Relaxed structures: Fm-3m Pt(111) on C2/m AlNbO4(20-1)

12 cells of Pt(111) on 3 of AlNbO4(20-1), with [3-2-1] along [1-12]; the film is strained by +5.0% and −1.6% in the plane and −2.1% along its normal. The learned potential PET-MAD placed the film on the substrate, for up to three pairs of terminations. DFT then relaxed up to 6 Å on each side of the interface, with the rest of the substrate held and the rest of the film rigid, and the same atoms of each slab alone.

The interface (Al24Nb24O96Pt72), relaxed in r2SCAN+rVV10:
216
Lattice="-1.8774 7.3836 0 -11.2646 0 0 0 0 48" pbc="T T F"
O -11.264 5.112 6.81
O -7.509 5.112 6.81
O -3.754 5.112 6.81
Nb -9.386 5.038 7.53
Nb -5.631 5.038 7.53
Nb -1.876 5.038 7.53
O -9.387 3.496 8.426
O -5.632 3.496 8.426
O -1.877 3.496 8.426
O -9.39 6.371 8.692
O -5.635 6.371 8.692
O -1.881 6.371 8.692
O -11.265 1.669 9.359
O -7.51 1.669 9.359
O -3.755 1.669 9.359
Al -9.387 2.072 9.579
Al -5.632 2.072 9.579
Al -1.877 2.072 9.579
Al -11.264 0.053 10.259
Al -7.509 0.053 10.259
Al -3.754 0.053 10.259
O -9.387 0.377 10.458
O -5.632 0.377 10.458
O -1.877 0.377 10.458
O -9.387 2.94 11.167
O -5.633 2.94 11.167
O -1.878 2.94 11.167
O -9.388 5.833 11.212
O -5.633 5.833 11.212
O -1.878 5.833 11.212
O -11.265 0.974 12.05
O -7.51 0.974 12.05
O -3.755 0.974 12.05
Nb -9.387 4.42 12.308
Nb -5.632 4.42 12.308
Nb -1.877 4.42 12.308
Nb -9.388 1.071 12.599
Nb -5.633 1.071 12.599
Nb -1.878 1.071 12.599
O -11.265 4.503 12.869
O -7.51 4.503 12.869
O -3.755 4.503 12.869
O -9.387 2.557 13.726
O -5.632 2.557 13.726
O -1.877 2.557 13.726
O -11.265 7.04 13.697
O -7.51 7.04 13.697
O -3.755 7.04 13.697
O -9.387 5.062 14.399
O -5.632 5.062 14.399
O -1.877 5.062 14.399
Al -11.265 5.431 14.575
Al -7.51 5.431 14.575
Al -3.755 5.431 14.575
Al -9.387 3.363 15.383
Al -5.632 3.363 15.383
Al -1.877 3.363 15.383
O -11.265 3.732 15.559
O -7.51 3.732 15.559
O -3.755 3.732 15.559
O -11.265 6.237 16.232
O -7.51 6.237 16.232
O -3.755 6.237 16.232
O -9.387 1.754 16.261
O -5.632 1.754 16.261
O -1.877 1.754 16.261
O -9.387 4.29 17.09
O -5.632 4.29 17.09
O -1.877 4.29 17.09
Nb -9.387 0.342 17.365
Nb -5.632 0.342 17.365
Nb -1.877 0.342 17.365
Nb -11.265 4.408 17.642
Nb -7.51 4.408 17.642
Nb -3.755 4.408 17.642
O -11.265 0.459 17.918
O -7.51 0.459 17.918
O -3.755 0.459 17.918
O -11.265 2.995 18.746
O -7.51 2.995 18.746
O -3.755 2.995 18.746
O -11.265 5.896 18.775
O -7.51 5.896 18.775
O -3.755 5.896 18.775
O -9.387 1.018 19.448
O -5.632 1.018 19.448
O -1.877 1.018 19.448
Al -11.265 1.387 19.624
Al -7.51 1.387 19.624
Al -3.755 1.387 19.624
Al -11.265 6.702 20.432
Al -7.51 6.702 20.432
Al -3.755 6.702 20.432
O -9.387 7.071 20.608
O -5.632 7.071 20.608
O -1.877 7.071 20.608
O -11.265 2.193 21.282
O -7.51 2.193 21.282
O -3.755 2.193 21.282
O -11.265 5.094 21.311
O -7.51 5.094 21.311
O -3.755 5.094 21.311
O -9.391 0.244 22.139
O -5.632 0.247 22.134
O -1.874 0.241 22.14
Nb -11.273 3.681 22.412
Nb -7.511 3.681 22.409
Nb -3.748 3.683 22.412
Nb -11.264 0.341 22.699
Nb -7.51 0.343 22.683
Nb -3.755 0.353 22.681
O -9.394 3.782 22.952
O -5.629 3.792 22.95
O -1.877 3.798 22.963
O -7.507 1.824 23.829
O -3.75 1.833 23.832
O -9.392 6.303 23.764
O -5.634 6.313 23.763
O -1.872 6.32 23.812
O -11.274 1.815 23.856
O -11.268 4.381 24.543
O -7.515 4.384 24.509
O -3.751 4.4 24.534
Al -9.394 4.69 24.714
Al -5.635 4.704 24.707
Al -1.872 4.723 24.774
Al -7.507 2.701 25.413
Al -3.76 2.711 25.419
Al -11.266 2.684 25.451
O -9.383 3.077 25.63
O -5.636 3.097 25.621
O -1.883 3.095 25.652
O -9.378 5.735 26.267
O -5.661 5.746 26.261
O -1.872 5.763 26.379
O -7.486 1.277 26.544
O -3.785 1.285 26.548
O -11.266 1.298 26.666
Nb -9.373 7.096 27.397
Nb -5.66 7.101 27.396
Nb -1.88 7.115 27.541
O -11.193 7.006 28.113
O -7.518 6.982 28.083
O -3.835 7.001 28.093
Pt -7.233 2.162 30.135
Pt -4.418 2.158 30.134
Pt -5.889 4.507 30.149
Pt -10.386 7.049 30.081
Pt -7.465 7.001 30.124
Pt -4.61 7.024 30.073
Pt -10.047 2.131 30.187
Pt -1.577 2.13 30.184
Pt -11.541 4.495 30.179
Pt -8.754 4.518 30.151
Pt -3.043 4.489 30.17
Pt -1.886 7.023 30.262
Pt -7.057 0.42 32.29
Pt -4.175 0.403 32.295
Pt -9.841 0.471 32.441
Pt -1.404 0.475 32.445
Pt -8.588 2.915 32.424
Pt -5.782 2.894 32.408
Pt -2.985 2.899 32.427
Pt -10.166 5.373 32.37
Pt -7.342 5.364 32.358
Pt -4.51 5.374 32.365
Pt -1.701 5.356 32.424
Pt -11.416 2.914 32.455
Pt -5.624 1.253 34.539
Pt -11.261 1.296 34.625
Pt -8.404 1.285 34.592
Pt -2.855 1.284 34.593
Pt -1.573 3.743 34.613
Pt -9.998 3.759 34.6
Pt -7.182 3.758 34.589
Pt -4.391 3.754 34.594
Pt -11.563 6.211 34.588
Pt -8.755 6.214 34.554
Pt -5.943 6.209 34.558
Pt -3.129 6.21 34.587
Pt -9.856 2.126 36.772
Pt -7.04 2.126 36.772
Pt -4.224 2.126 36.772
Pt -1.407 2.126 36.772
Pt -11.42 4.588 36.772
Pt -8.604 4.588 36.772
Pt -5.788 4.588 36.772
Pt -2.972 4.588 36.772
Pt -12.985 7.049 36.772
Pt -10.169 7.049 36.772
Pt -7.353 7.049 36.772
Pt -4.537 7.049 36.772
Pt -9.698 0.505 38.968
Pt -6.882 0.505 38.968
Pt -4.066 0.505 38.968
Pt -1.25 0.505 38.968
Pt -11.263 2.966 38.968
Pt -8.447 2.966 38.968
Pt -5.63 2.966 38.968
Pt -2.814 2.966 38.968
Pt -10.011 5.427 38.968
Pt -7.195 5.427 38.968
Pt -4.379 5.427 38.968
Pt -1.563 5.427 38.968
Pt -11.09 1.352 41.199
Pt -8.274 1.352 41.199
Pt -5.457 1.352 41.199
Pt -2.641 1.352 41.199
Pt -9.838 3.814 41.199
Pt -7.022 3.814 41.199
Pt -4.206 3.814 41.199
Pt -1.39 3.814 41.199
Pt -11.403 6.275 41.199
Pt -8.587 6.275 41.199
Pt -5.77 6.275 41.199
Pt -2.954 6.275 41.199

The strained slab of Fm-3m Pt(111) alone (Pt72), relaxed in r2SCAN+rVV10:
72
Lattice="-1.8774 7.3836 0 -11.2646 0 0 0 0 25.6" pbc="T T F"
Pt -10.018 2.071 7.303
Pt -7.202 2.071 7.303
Pt -4.386 2.071 7.303
Pt -1.57 2.071 7.303
Pt -11.583 4.532 7.303
Pt -8.767 4.532 7.303
Pt -5.95 4.532 7.303
Pt -3.134 4.532 7.303
Pt -10.331 6.994 7.303
Pt -7.515 6.994 7.303
Pt -4.699 6.994 7.303
Pt -1.883 6.994 7.303
Pt -9.856 0.452 9.532
Pt -7.04 0.452 9.532
Pt -4.223 0.452 9.532
Pt -1.407 0.452 9.532
Pt -11.42 2.913 9.532
Pt -8.604 2.913 9.532
Pt -5.788 2.913 9.532
Pt -2.972 2.913 9.532
Pt -10.169 5.374 9.532
Pt -7.352 5.374 9.532
Pt -4.536 5.374 9.532
Pt -1.72 5.374 9.532
Pt -11.274 1.293 11.717
Pt -8.457 1.293 11.717
Pt -5.641 1.293 11.717
Pt -2.825 1.293 11.717
Pt -10.022 3.754 11.717
Pt -7.206 3.754 11.717
Pt -4.39 3.754 11.717
Pt -1.573 3.754 11.717
Pt -11.586 6.215 11.717
Pt -8.77 6.215 11.717
Pt -5.954 6.215 11.717
Pt -3.138 6.215 11.717
Pt -9.867 2.126 13.901
Pt -7.05 2.126 13.901
Pt -4.234 2.126 13.901
Pt -1.418 2.126 13.901
Pt -11.431 4.587 13.901
Pt -8.615 4.587 13.901
Pt -5.799 4.587 13.901
Pt -2.983 4.587 13.901
Pt -12.996 7.048 13.901
Pt -10.179 7.048 13.901
Pt -7.363 7.048 13.901
Pt -4.547 7.048 13.901
Pt -9.709 0.504 16.096
Pt -6.893 0.504 16.096
Pt -4.077 0.504 16.096
Pt -1.26 0.504 16.096
Pt -11.274 2.966 16.096
Pt -8.457 2.966 16.096
Pt -5.641 2.966 16.096
Pt -2.825 2.966 16.096
Pt -10.022 5.427 16.096
Pt -7.206 5.427 16.096
Pt -4.39 5.427 16.096
Pt -1.573 5.427 16.096
Pt -11.1 1.352 18.328
Pt -8.284 1.352 18.328
Pt -5.468 1.352 18.328
Pt -2.652 1.352 18.328
Pt -9.849 3.813 18.328
Pt -7.033 3.813 18.328
Pt -4.217 3.813 18.328
Pt -1.4 3.813 18.328
Pt -11.413 6.274 18.328
Pt -8.597 6.274 18.328
Pt -5.781 6.274 18.328
Pt -2.965 6.274 18.328
